Relaxed structures: P63/mmc La(0001) on Pnma TiSi(001)

4 cells of La(0001) on 2 of TiSi(001), with [2-1-10] along [010]; the film is strained by +0.1% and −3.3% in the plane and +2.2% along its normal. The learned potential PET-MAD placed the film on the substrate, for up to three pairs of terminations. DFT then relaxed up to 6 Å on each side of the interface, with the rest of the substrate held and the rest of the film rigid, and the same atoms of each slab alone.

The interface (La16Si20Ti20), relaxed in r2SCAN+rVV10:
56
Lattice="-7.2539 0 0 -3.6269 -6.4998 0 0 0 35.84" pbc="T T F"
Si -8.162 -6.284 6.911
Si -4.535 -6.284 6.911
Ti -6.35 -4.592 7.009
Ti -2.723 -4.592 7.009
Si -8.163 -2.946 7.835
Si -4.536 -2.946 7.835
Ti -6.349 -1.117 8.07
Ti -2.722 -1.117 8.07
Ti -8.162 -5.337 9.358
Ti -4.535 -5.337 9.358
Si -6.348 -3.519 9.393
Si -2.721 -3.519 9.393
Ti -8.161 -2.097 10.518
Ti -4.534 -2.097 10.518
Si -6.348 -0.286 10.469
Si -2.721 -0.286 10.469
Ti -6.347 -4.393 11.806
Ti -2.72 -4.393 11.806
Si -8.161 -6.214 11.889
Si -4.534 -6.214 11.889
Si -8.161 -2.964 12.939
Si -4.534 -2.964 12.939
Ti -6.347 -1.153 13.005
Ti -2.72 -1.153 13.005
Ti -8.159 -5.346 14.292
Ti -4.532 -5.346 14.292
Si -6.347 -3.532 14.391
Si -2.72 -3.532 14.391
Si -6.346 -0.277 15.398
Si -2.719 -0.277 15.398
Ti -8.161 -2.126 15.544
Ti -4.534 -2.126 15.544
Ti -6.343 -4.367 16.794
Ti -2.717 -4.367 16.794
Si -8.158 -6.202 16.886
Si -4.531 -6.202 16.887
Ti -6.344 -1.267 17.812
Ti -2.716 -1.266 17.812
Si -8.156 -3.087 18.101
Si -4.528 -3.086 18.101
La -8.166 -5.776 19.869
La -4.53 -5.774 19.871
La -6.335 -2.65 20.571
La -2.706 -2.638 20.573
La -6.243 -5.059 23.26
La -9.869 -5.047 23.26
La -8.05 -1.687 23.366
La -4.425 -1.687 23.364
La -8.069 -6.159 26.312
La -4.442 -6.159 26.312
La -6.255 -2.909 26.312
La -2.628 -2.909 26.312
La -8.082 -4 29.131
La -4.455 -4 29.131
La -6.268 -0.75 29.131
La -2.641 -0.75 29.131

The strained slab of P63/mmc La(0001) alone (La16), relaxed in r2SCAN+rVV10:
16
Lattice="-7.2539 0 0 -3.6269 -6.4998 0 0 0 22.4" pbc="T T F"
La -7.075 -3.754 6.669
La -3.45 -3.708 6.73
La -1.643 -0.499 6.679
La -5.225 -0.442 6.717
La -5.279 -5.091 9.514
La -8.894 -5.024 9.545
La -7.053 -1.83 9.499
La -3.449 -1.786 9.546
La -9.139 -6.337 12.796
La -5.512 -6.337 12.796
La -7.325 -3.087 12.796
La -3.698 -3.087 12.796
La -9.152 -4.178 15.615
La -5.525 -4.178 15.615
La -7.338 -0.928 15.615
La -3.711 -0.928 15.615
